Relaxed structures from a DFT study of the etch step (*Si)2(*SiH)SiH + NH3(g) → (*Si)(*SiH)SiH(NH2) + *SiH (NH3 breaking the Si-Si back bond) on Si(100)-(2×1), with one H on each dimer atom

They can include metastable forms and reference structures, such as a clean host or a free molecule. Learned potentials proposed many of the starting structures, and made any amorphous part.

A slab (H27NSi56), relaxed in r2SCAN+rVV10 with the first 32 atoms held:
84
Lattice="10.8715 0 0 0 10.8715 0 0 0 25" pbc="T T F"
H 0.806 0.806 6.005
H 6.239 0.804 6
H 1.912 1.912 6.005
H 7.35 1.914 6
H 3.524 3.524 6.005
H 8.957 3.522 6
H 4.63 4.63 6.005
H 10.068 4.632 6
H 0.804 6.239 6
H 6.242 6.242 6.005
H 7.348 7.348 6.005
H 1.914 7.35 6
H 3.522 8.957 6
H 8.959 8.959 6.005
H 4.632 10.068 6
H 10.066 10.066 6.005
Si 0 0 6.928
Si 5.436 0 6.928
Si 2.718 2.718 6.928
Si 8.154 2.718 6.928
Si 0 5.436 6.928
Si 5.436 5.436 6.928
Si 2.718 8.154 6.928
Si 8.154 8.154 6.928
Si 4.077 1.359 8.287
Si 9.513 1.359 8.287
Si 1.359 4.077 8.287
Si 6.795 4.077 8.287
Si 4.077 6.795 8.287
Si 9.513 6.795 8.287
Si 1.359 9.513 8.287
Si 6.795 9.513 8.287
Si 8.131 0.022 9.643
Si 5.457 2.696 9.643
Si 10.849 2.743 9.643
Si 8.179 5.413 9.643
Si 2.693 5.458 9.643
Si 0.023 8.128 9.643
Si 5.414 8.176 9.643
Si 2.74 10.85 9.643
Si 1.362 1.365 10.919
Si 4.071 4.074 10.919
Si 6.799 6.796 10.917
Si 9.511 9.509 10.917
Si 6.797 1.361 11.08
Si 9.52 4.084 11.086
Si 1.351 6.786 11.085
Si 4.075 9.511 11.08
Si 0.001 0 12.224
Si 2.706 2.73 12.246
Si 5.436 5.435 12.224
Si 8.161 8.146 12.241
Si 5.435 0.002 12.475
Si 8.159 2.723 12.478
Si 0.001 5.433 12.507
Si 2.713 8.147 12.475
Si 9.593 1.285 13.715
Si 4.002 1.434 13.715
Si 6.721 4.155 13.716
Si 4.15 6.716 13.713
Si 6.868 9.44 13.714
Si 1.283 9.586 13.713
Si 1.428 4.006 13.764
Si 9.439 6.867 13.751
Si 2.221 0.493 14.932
Si 0.516 2.187 14.946
Si 4.94 3.218 14.934
Si 3.245 4.923 14.944
Si 7.622 5.955 14.938
Si 5.927 7.658 14.93
Si 10.356 8.683 14.936
Si 8.652 10.377 14.931
H 2.597 0.109 16.326
H 5.323 2.842 16.328
H 5.548 8.032 16.326
H 10.737 8.359 16.346
H 8.279 10.756 16.327
H 0.135 2.496 16.356
H 2.929 5.311 16.352
H 7.941 5.583 16.35
N 10.854 5.31 16.502
H 9.991 4.873 16.802
H 10.826 6.268 16.836
H 0.735 4.846 16.998

A slab (H27NSi56), relaxed in r2SCAN+rVV10 with the first 32 atoms held:
84
Lattice="10.8715 0 0 0 10.8715 0 0 0 25" pbc="T T F"
H 0.806 0.806 6.005
H 6.239 0.804 6
H 1.912 1.912 6.005
H 7.35 1.914 6
H 3.524 3.524 6.005
H 8.957 3.522 6
H 4.63 4.63 6.005
H 10.068 4.632 6
H 0.804 6.239 6
H 6.242 6.242 6.005
H 7.348 7.348 6.005
H 1.914 7.35 6
H 3.522 8.957 6
H 8.959 8.959 6.005
H 4.632 10.068 6
H 10.066 10.066 6.005
Si 0 0 6.928
Si 5.436 0 6.928
Si 2.718 2.718 6.928
Si 8.154 2.718 6.928
Si 0 5.436 6.928
Si 5.436 5.436 6.928
Si 2.718 8.154 6.928
Si 8.154 8.154 6.928
Si 4.077 1.359 8.287
Si 9.513 1.359 8.287
Si 1.359 4.077 8.287
Si 6.795 4.077 8.287
Si 4.077 6.795 8.287
Si 9.513 6.795 8.287
Si 1.359 9.513 8.287
Si 6.795 9.513 8.287
Si 8.131 0.022 9.643
Si 5.458 2.695 9.643
Si 10.848 2.743 9.643
Si 8.178 5.413 9.643
Si 2.693 5.459 9.644
Si 0.023 8.129 9.643
Si 5.414 8.176 9.643
Si 2.741 10.849 9.643
Si 1.36 1.362 10.916
Si 4.074 4.076 10.917
Si 6.798 6.795 10.918
Si 9.512 9.509 10.917
Si 6.795 1.359 11.082
Si 9.516 4.081 11.085
Si 1.356 6.792 11.086
Si 4.076 9.511 11.082
Si 0 0 12.226
Si 2.715 2.72 12.237
Si 5.435 5.436 12.227
Si 8.157 8.15 12.239
Si 5.435 -0.001 12.48
Si 8.156 2.721 12.479
Si 0 5.437 12.497
Si 2.716 8.151 12.482
Si 9.589 1.283 13.716
Si 4.002 1.433 13.722
Si 1.437 4.001 13.74
Si 6.718 4.154 13.717
Si 4.153 6.716 13.72
Si 9.437 6.872 13.744
Si 6.869 9.437 13.721
Si 1.281 9.59 13.718
Si 2.217 0.499 14.94
Si 0.511 2.195 14.938
Si 4.939 3.217 14.94
Si 3.242 4.922 14.945
Si 7.632 5.946 14.942
Si 5.935 7.652 14.941
Si 10.358 8.68 14.944
Si 8.653 10.375 14.939
H 2.59 0.12 16.334
H 0.127 2.539 16.34
H 5.32 2.841 16.333
H 2.895 5.297 16.347
H 7.976 5.558 16.343
H 5.556 8.027 16.335
H 10.739 8.342 16.346
H 8.278 10.756 16.332
H 0.754 6.096 16.695
H 0.082 4.63 16.925
H 10.079 5.979 17.187
N 0.129 5.572 17.295

A slab (H27NSi56), relaxed in r2SCAN+rVV10 with the first 32 atoms held:
84
Lattice="10.8715 0 0 0 10.8715 0 0 0 25" pbc="T T F"
H 0.806 0.806 6.005
H 6.239 0.804 6
H 1.912 1.912 6.005
H 7.35 1.914 6
H 3.524 3.524 6.005
H 8.957 3.522 6
H 4.63 4.63 6.005
H 10.068 4.632 6
H 0.804 6.239 6
H 6.242 6.242 6.005
H 7.348 7.348 6.005
H 1.914 7.35 6
H 3.522 8.957 6
H 8.959 8.959 6.005
H 4.632 10.068 6
H 10.066 10.066 6.005
Si 0 0 6.928
Si 5.436 0 6.928
Si 2.718 2.718 6.928
Si 8.154 2.718 6.928
Si 0 5.436 6.928
Si 5.436 5.436 6.928
Si 2.718 8.154 6.928
Si 8.154 8.154 6.928
Si 4.077 1.359 8.287
Si 9.513 1.359 8.287
Si 1.359 4.077 8.287
Si 6.795 4.077 8.287
Si 4.077 6.795 8.287
Si 9.513 6.795 8.287
Si 1.359 9.513 8.287
Si 6.795 9.513 8.287
Si 8.131 0.022 9.643
Si 5.457 2.696 9.643
Si 10.849 2.743 9.644
Si 8.179 5.412 9.644
Si 2.693 5.458 9.643
Si 0.023 8.128 9.643
Si 5.414 8.176 9.643
Si 2.74 10.85 9.643
Si 1.362 1.364 10.919
Si 4.072 4.074 10.919
Si 6.8 6.796 10.918
Si 9.511 9.508 10.917
Si 6.797 1.361 11.08
Si 9.519 4.082 11.086
Si 1.351 6.786 11.085
Si 4.076 9.512 11.08
Si 0.001 0 12.224
Si 2.707 2.73 12.246
Si 5.437 5.435 12.225
Si 8.161 8.147 12.242
Si 5.435 0.002 12.475
Si 8.159 2.722 12.478
Si 0 5.434 12.506
Si 2.713 8.147 12.474
Si 9.592 1.283 13.715
Si 4.003 1.434 13.716
Si 6.721 4.155 13.716
Si 4.15 6.717 13.712
Si 6.868 9.441 13.715
Si 1.283 9.585 13.712
Si 1.428 4.004 13.763
Si 9.439 6.866 13.752
Si 2.221 0.492 14.931
Si 0.517 2.185 14.944
Si 4.94 3.218 14.934
Si 3.245 4.924 14.942
Si 7.62 5.957 14.938
Si 5.926 7.659 14.931
Si 10.356 8.683 14.935
Si 8.651 10.377 14.933
H 2.596 0.108 16.326
H 5.321 2.843 16.329
H 2.929 5.314 16.349
H 5.546 8.032 16.327
H 10.74 8.362 16.344
H 8.278 10.756 16.33
H 0.137 2.491 16.355
H 7.936 5.586 16.351
N 10.822 5.3 16.476
H 10.001 4.781 16.762
H 10.713 6.24 16.84
H 0.742 4.887 16.956

A slab (H27NSi56), relaxed in r2SCAN+rVV10 with the first 32 atoms held:
84
Lattice="10.8715 0 0 0 10.8715 0 0 0 25" pbc="T T F"
H 0.806 0.806 6.005
H 6.239 0.804 6
H 1.912 1.912 6.005
H 7.35 1.914 6
H 3.524 3.524 6.005
H 8.957 3.522 6
H 4.63 4.63 6.005
H 10.068 4.632 6
H 0.804 6.239 6
H 6.242 6.242 6.005
H 7.348 7.348 6.005
H 1.914 7.35 6
H 3.522 8.957 6
H 8.959 8.959 6.005
H 4.632 10.068 6
H 10.066 10.066 6.005
Si 0 0 6.928
Si 5.436 0 6.928
Si 2.718 2.718 6.928
Si 8.154 2.718 6.928
Si 0 5.436 6.928
Si 5.436 5.436 6.928
Si 2.718 8.154 6.928
Si 8.154 8.154 6.928
Si 4.077 1.359 8.287
Si 9.513 1.359 8.287
Si 1.359 4.077 8.287
Si 6.795 4.077 8.287
Si 4.077 6.795 8.287
Si 9.513 6.795 8.287
Si 1.359 9.513 8.287
Si 6.795 9.513 8.287
Si 2.728 0.006 9.632
Si 8.127 0.024 9.642
Si 5.45 2.696 9.644
Si 2.692 5.456 9.645
Si 0.025 8.118 9.642
Si 5.418 8.17 9.636
Si 10.851 2.743 9.654
Si 8.194 5.404 9.653
Si 1.364 1.379 10.945
Si 4.056 4.063 10.926
Si 6.797 6.781 10.915
Si 9.509 9.5 10.901
Si 4.083 9.548 11.027
Si 6.792 1.366 11.08
Si 9.54 4.08 11.12
Si 1.358 6.782 11.092
Si 5.426 5.416 12.221
Si 8.163 8.134 12.227
Si 10.853 10.866 12.213
Si 2.724 2.726 12.298
Si 2.71 8.225 12.4
Si 8.134 2.728 12.489
Si 5.437 10.858 12.464
Si 0.05 5.417 12.561
Si 4.194 6.852 13.588
Si 9.537 1.242 13.695
Si 4.01 1.386 13.738
Si 6.679 4.15 13.744
Si 9.431 6.853 13.736
Si 6.874 9.424 13.703
Si 1.263 9.582 13.699
Si 1.455 3.946 13.863
H 3.278 5.973 14.366
Si 2.186 0.472 14.937
Si 0.431 2.127 14.926
Si 5.941 7.661 14.93
Si 10.357 8.65 14.936
Si 8.644 10.341 14.934
Si 5.018 3.073 15.026
Si 7.625 5.941 14.95
Si 3.011 4.198 15.704
H 2.55 0.075 16.33
H 0.036 2.468 16.325
H 5.625 2.509 16.271
H 5.512 8.051 16.307
H 10.753 8.287 16.33
H 8.263 10.73 16.324
H 7.988 5.577 16.352
H 3.331 6.497 16.461
H 2.507 3.16 16.661
N 3.081 5.564 16.736
H 2.684 5.515 17.659

A slab (H27NSi56), relaxed in r2SCAN+rVV10 with the first 32 atoms held:
84
Lattice="10.8715 0 0 0 10.8715 0 0 0 25" pbc="T T F"
H 0.806 0.806 6.006
H 6.239 0.804 6
H 1.912 1.912 6.006
H 7.35 1.914 6
H 3.524 3.524 6.006
H 8.957 3.522 6
H 4.63 4.63 6.006
H 10.068 4.632 6
H 0.804 6.239 6
H 6.242 6.242 6.006
H 7.348 7.348 6.006
H 1.914 7.35 6
H 3.522 8.957 6
H 8.959 8.959 6.006
H 4.632 10.068 6
H 10.066 10.066 6.006
Si 0 0 6.928
Si 5.436 0 6.928
Si 2.718 2.718 6.928
Si 8.154 2.718 6.928
Si 0 5.436 6.928
Si 5.436 5.436 6.928
Si 2.718 8.154 6.928
Si 8.154 8.154 6.928
Si 4.077 1.359 8.287
Si 9.513 1.359 8.287
Si 1.359 4.077 8.287
Si 6.795 4.077 8.287
Si 4.077 6.795 8.287
Si 9.513 6.795 8.287
Si 1.359 9.513 8.287
Si 6.795 9.513 8.287
Si 2.728 0.006 9.632
Si 8.128 0.024 9.642
Si 5.451 2.696 9.644
Si 2.692 5.456 9.645
Si 0.025 8.118 9.642
Si 5.418 8.17 9.636
Si 10.851 2.743 9.654
Si 8.194 5.405 9.654
Si 1.364 1.379 10.945
Si 4.055 4.063 10.925
Si 6.797 6.781 10.916
Si 9.509 9.5 10.901
Si 4.084 9.549 11.026
Si 6.792 1.367 11.08
Si 9.541 4.081 11.12
Si 1.359 6.783 11.092
Si 5.425 5.415 12.222
Si 8.163 8.134 12.227
Si 10.853 10.866 12.213
Si 2.725 2.725 12.298
Si 2.71 8.227 12.399
Si 8.136 2.729 12.488
Si 5.437 10.858 12.463
Si 0.051 5.419 12.561
Si 4.191 6.853 13.587
Si 9.538 1.243 13.695
Si 4.011 1.385 13.738
Si 6.68 4.148 13.744
Si 9.432 6.855 13.737
Si 6.874 9.425 13.702
Si 1.263 9.582 13.699
Si 1.456 3.946 13.863
H 3.271 5.981 14.367
Si 2.186 0.472 14.936
Si 0.432 2.126 14.926
Si 7.625 5.94 14.948
Si 5.942 7.66 14.927
Si 10.358 8.651 14.938
Si 8.644 10.341 14.933
Si 5.018 3.073 15.025
Si 3.007 4.2 15.699
H 2.551 0.075 16.329
H 0.037 2.468 16.325
H 5.626 2.508 16.27
H 5.512 8.047 16.306
H 10.752 8.289 16.332
H 8.262 10.732 16.323
H 7.987 5.577 16.351
H 3.408 6.475 16.477
H 2.51 3.158 16.657
N 3.013 5.581 16.716
H 2.891 5.461 17.707
